Relaxed crystal structures

GeMoSe5 (R3m), relaxed in r2SCAN+rVV10:
{"group": "R3m", "cell": {"a": 3.431, "c": 44.849}, "sites": [["Ge", "3a", 0, 0, 0], ["Mo", "3a", 0, 0, 0.1411], ["Se", "3a", 0, 0, 0.2471], ["Se", "3a", 0, 0, 0.4384], ["Se", "3a", 0, 0, 0.5105], ["Se", "3a", 0, 0, 0.6209], ["Se", "3a", 0, 0, 0.7007]]}

GeMoSe5 (P1), relaxed in r2SCAN+rVV10:
{"group": "P1", "cell": {"a": 6.649, "b": 5.825, "c": 19.638, "alpha": 81.96, "beta": 91.61, "gamma": 90.41}, "sites": [["Mo", "1a", 0, 0, 0], ["Mo", "1a", 0.4999, -0.0002, -0.0001], ["Mo", "1a", 0.2483, 0.5002, -0.0001], ["Mo", "1a", 0.7482, 0.5004, -0.0005], ["Se", "1a", 0.0034, 0.2926, 0.0839], ["Se", "1a", 0.5052, 0.2929, 0.0846], ["Se", "1a", 0.2572, 0.794, 0.0843], ["Se", "1a", 0.7561, 0.7923, 0.0848], ["Se", "1a", -0.0085, 0.3727, 0.9148], ["Se", "1a", 0.4902, 0.371, 0.9154], ["Se", "1a", 0.2422, 0.8727, 0.915], ["Se", "1a", 0.7441, 0.8741, 0.9157], ["Ge", "1a", 0.8472, 0.3805, 0.3717], ["Ge", "1a", 0.3336, 0.475, 0.3384], ["Se", "1a", 0.1067, 0.6018, 0.4177], ["Se", "1a", 0.6358, 0.6776, 0.3145], ["Se", "1a", -0.0305, 0.1451, 0.2906], ["Se", "1a", 0.3953, 0.082, 0.3821], ["Se", "1a", 0.1513, 0.4605, 0.2336], ["Se", "1a", 0.662, 0.1584, 0.458], ["Ge", "1a", -0.106, -0.2065, 0.6282], ["Ge", "1a", 0.4077, -0.3012, 0.6616], ["Se", "1a", 0.6345, 0.5722, 0.5822], ["Se", "1a", 0.5904, 0.7129, 0.7663], ["Se", "1a", 1.1054, 0.4966, 0.6856], ["Se", "1a", 0.346, 0.0919, 0.6179], ["Se", "1a", 0.7716, 0.029, 0.7093], ["Se", "1a", 0.0794, 0.0156, 0.542]]}

GeMoSe5 (P21), relaxed in r2SCAN+rVV10:
{"group": "P2_1", "cell": {"a": 9.942, "b": 5.687, "c": 19.357, "beta": 89.97}, "sites": [["Mo", "2a", 0.0837, 0.67, 0.0006], ["Mo", "2a", 0.4176, 0.6733, 0.0001], ["Mo", "2a", 0.7486, 0.6719, 0.0005], ["Se", "2a", 0.0846, 0.0066, 0.0853], ["Se", "2a", 0.4167, 0.0068, 0.0861], ["Se", "2a", 0.7486, 0.0079, 0.0854], ["Se", "2a", 0.2516, 0.5045, 0.0855], ["Se", "2a", 0.5827, 0.506, 0.0864], ["Se", "2a", 0.9156, 0.5027, 0.0855], ["Ge", "2a", 0.8793, 0.006, 0.5001], ["Ge", "2a", 0.3749, 0.4907, 0.6407], ["Ge", "2a", 0.6242, 0.0199, 0.6408], ["Se", "2a", -0.0001, 0.2564, 0.5747], ["Se", "2a", 0.7637, 0.76, 0.5789], ["Se", "2a", 0.4996, 0.2547, 0.5624], ["Se", "2a", 0.2358, 0.7515, 0.579], ["Se", "2a", 0.5005, 0.7534, 0.7133], ["Se", "2a", 0.2756, 0.2276, 0.7231], ["Se", "2a", 0.7253, 0.2788, 0.7238], ["Se", "2a", 0.0753, 0.4069, 0.7605], ["Se", "2a", 0.9246, 0.0868, 0.757]]}

GeMoSe5 (P-1), relaxed in r2SCAN+rVV10:
{"group": "P-1", "cell": {"a": 6.649, "b": 5.825, "c": 37.484, "alpha": 88.56, "beta": 88.77, "gamma": 90.49}, "sites": [["Mo", "2i", 0.7388, 0.8177, 0.0868], ["Mo", "2i", 0.2403, 0.8197, 0.0869], ["Mo", "2i", 0.9893, 0.3183, 0.0871], ["Mo", "2i", 0.4881, 0.3192, 0.0869], ["Se", "2i", 0.7316, 0.1425, 0.1305], ["Se", "2i", 0.2332, 0.1444, 0.1311], ["Se", "2i", 0.9848, 0.6459, 0.1306], ["Se", "2i", 0.4835, 0.6443, 0.131], ["Se", "2i", 0.7438, 0.1586, 0.0431], ["Se", "2i", 0.2435, 0.159, 0.043], ["Se", "2i", 0.9947, 0.6581, 0.0431], ["Se", "2i", 0.4941, 0.6584, 0.0429], ["Ge", "2i", 0.5233, 0.354, 0.2796], ["Ge", "2i", 0.0146, 0.4357, 0.2624], ["Se", "2i", 0.7766, 0.5926, 0.3036], ["Se", "2i", 0.3204, 0.6293, 0.25], ["Se", "2i", 0.6566, 0.0876, 0.2375], ["Se", "2i", 0.0699, 0.0589, 0.2848], ["Se", "2i", 0.8473, 0.3811, 0.208], ["Se", "2i", 0.3257, 0.1633, 0.3242], ["Ge", "2i", 0.528, 0.8653, 0.4116], ["Ge", "2i", 0.0394, 0.7785, 0.4304], ["Se", "2i", 0.274, 0.6267, 0.3878], ["Se", "2i", 0.7293, 0.5907, 0.4418], ["Se", "2i", 0.391, 0.1248, 0.4547], ["Se", "2i", 0.9834, 0.1571, 0.4087], ["Se", "2i", 0.2218, 0.8149, 0.4839], ["Se", "2i", 0.732, 0.0562, 0.3679]]}

GeMoSe5 (Pc), relaxed in r2SCAN+rVV10:
{"group": "Pc", "cell": {"a": 5.857, "b": 19.127, "c": 6.542, "beta": 89.61}, "sites": [["Mo", "2a", 0.609, -0.0006, 0.985], ["Mo", "2a", 0.1104, -0.0001, 0.2357], ["Se", "2a", 0.2786, 0.0863, 0.9858], ["Se", "2a", 0.2772, 0.0868, 0.4852], ["Se", "2a", 0.7788, 0.086, 0.2327], ["Se", "2a", 0.7787, 0.0859, 0.7364], ["Ge", "2a", 0.1123, 0.5491, -0.0664], ["Ge", "2a", 0.6198, 0.6583, 0.7926], ["Se", "2a", 0.2469, 0.5552, 0.277], ["Se", "2a", 0.7123, 0.5476, -0.0748], ["Se", "2a", 0.2149, 0.6564, 0.7753], ["Se", "2a", 0.7833, 0.6761, 0.4635], ["Se", "2a", 0.7004, 0.7578, 1.0019], ["Se", "2a", 0.474, 0.7293, 0.2814]]}

GeMoSe5 (P-1), relaxed in r2SCAN+rVV10:
{"group": "P-1", "cell": {"a": 6.574, "b": 6.58, "c": 39.476, "alpha": 90.48, "beta": 88.71, "gamma": 120.27}, "sites": [["Mo", "2i", 0.1553, 0.3321, 0.0833], ["Mo", "2i", 0.6541, 0.3304, 0.0833], ["Mo", "2i", 0.1536, 0.8316, 0.0832], ["Mo", "2i", 0.6544, 0.8315, 0.0832], ["Se", "2i", 0.327, 0.1658, 0.0411], ["Se", "2i", 0.8278, 0.166, 0.0411], ["Se", "2i", 0.3268, 0.6665, 0.0411], ["Se", "2i", 0.8263, 0.6651, 0.0411], ["Se", "2i", 0.3145, 0.1636, 0.1256], ["Se", "2i", 0.8162, 0.1638, 0.1254], ["Se", "2i", 0.3146, 0.6655, 0.1253], ["Se", "2i", 0.8129, 0.6623, 0.1253], ["Ge", "2i", -0.0342, 0.4869, 0.2363], ["Ge", "2i", 0.2984, 0.153, 0.238], ["Se", "2i", -0.0288, 0.8216, 0.2138], ["Se", "2i", 0.6311, 0.1535, 0.2139], ["Se", "2i", 0.2941, 0.4757, 0.2123], ["Se", "2i", -0.0349, 0.4903, 0.2965], ["Se", "2i", 0.2887, 0.1633, 0.2984], ["Se", "2i", -0.0924, 0.1095, 0.3017], ["Ge", "2i", 0.6594, 0.3186, 0.4343], ["Ge", "2i", 0.3266, 0.6522, 0.4334], ["Se", "2i", 0.661, -0.0145, 0.4562], ["Se", "2i", -0.0072, 0.6568, 0.4562], ["Se", "2i", 0.326, 0.323, 0.4579], ["Se", "2i", 0.6588, 0.3148, 0.3741], ["Se", "2i", 0.3333, 0.6406, 0.373], ["Se", "2i", 0.7141, 0.6947, 0.3688]]}

GeMoSe5 (Immm), relaxed in r2SCAN+rVV10:
{"group": "Immm", "cell": {"a": 8.808, "b": 7.376, "c": 12.452}, "sites": [["Mo", "4i", 0, 0, 0.112], ["Ge", "4i", 0, 0, 0.3727], ["Se", "8n", 0.1364, 0.2393, 0], ["Se", "8m", 0.2026, 0, 0.2528], ["Se", "4h", 0, 0.2501, 0.5]]}

GeMoSe5 (P1), no spin, relaxed in r2SCAN+rVV10:
{"group": "P1", "cell": {"a": 6.577, "b": 6.584, "c": 20.013, "alpha": 85.82, "beta": 93.97, "gamma": 120.26}, "sites": [["Mo", "1a", 0.1667, 0.3333, 0], ["Mo", "1a", 0.6685, 0.3335, 0.0001], ["Mo", "1a", 0.168, 0.8345, 0], ["Mo", "1a", 0.6663, 0.8311, 0.0001], ["Se", "1a", 0.3455, 0.1558, 0.0833], ["Se", "1a", 0.8436, 0.1514, 0.0833], ["Se", "1a", 0.3439, 0.6535, 0.0837], ["Se", "1a", 0.8467, 0.6541, 0.0835], ["Se", "1a", 0.3246, 0.1816, 0.9168], ["Se", "1a", 0.8217, 0.177, 0.9168], ["Se", "1a", 0.3213, 0.6796, 0.9167], ["Se", "1a", 0.8233, 0.6797, 0.9164], ["Ge", "1a", 0.3543, 0.6157, 0.3056], ["Ge", "1a", 0.6866, 0.2815, 0.3057], ["Se", "1a", 0.3479, -0.0468, 0.2597], ["Se", "1a", 1.0133, 0.2901, 0.26], ["Se", "1a", 0.6705, 0.6126, 0.2563], ["Se", "1a", 0.3811, 0.6017, 0.4246], ["Se", "1a", 0.7042, 0.274, 0.4253], ["Se", "1a", 0.3257, 0.2194, 0.4339], ["Ge", "1a", 0.1275, 0.3886, 0.6967], ["Ge", "1a", 0.7942, 0.7229, 0.6933], ["Se", "1a", 0.1313, 0.0475, 0.741], ["Se", "1a", 0.4715, 0.7158, 0.7409], ["Se", "1a", 0.8088, 0.3928, 0.7441], ["Se", "1a", 0.1033, 0.4019, 0.5775], ["Se", "1a", 0.7793, 0.7295, 0.5738], ["Se", "1a", 0.1586, 0.784, 0.5672]]}

GeMoSe5 (P21/c), relaxed in r2SCAN+rVV10:
{"group": "P2_1/c", "cell": {"a": 6.569, "b": 39.994, "c": 6.55, "beta": 119.86}, "sites": [["Ge", "4e", -0.0001, 0.0634, 0.0011], ["Ge", "4e", 0.3318, 0.0645, 0.6674], ["Mo", "4e", 0.1624, 0.75, 0.0622], ["Mo", "4e", 0.3374, 0.2497, 0.4377], ["Se", "4e", 0.0003, 0.5411, 0.835], ["Se", "4e", 0.0045, 0.6229, 0.5014], ["Se", "4e", 0.0038, 0.2082, 0.271], ["Se", "4e", 0.0056, 0.2085, 0.7716], ["Se", "4e", 0.3318, 0.626, 0.8817], ["Se", "4e", 0.336, 0.5404, 0.504], ["Se", "4e", 0.3336, 0.0411, 0.3349], ["Se", "4e", 0.3441, 0.124, 0.6777], ["Se", "4e", 0.4955, 0.7086, 0.7274], ["Se", "4e", 0.4961, 0.7083, 0.2304]]}
